Relaxed crystal structures

LiCoBO3 (P-1), relaxed in r2SCAN+U:
{"group": "P-1", "cell": {"a": 5.114, "b": 5.112, "c": 5.844, "alpha": 90.25, "beta": 65.76, "gamma": 120.06}, "sites": [["Co", "2i", 0.8358, 0.0886, 0.2766], ["Li", "2i", 0.5629, 0.4382, 0.1749], ["B", "2i", 0.1835, 0.7636, 0.2384], ["O", "2i", 0.953, 0.7772, 0.1835], ["O", "2i", 0.386, 0.0077, 0.319], ["O", "2i", 0.2269, 0.5202, 0.2049]]}
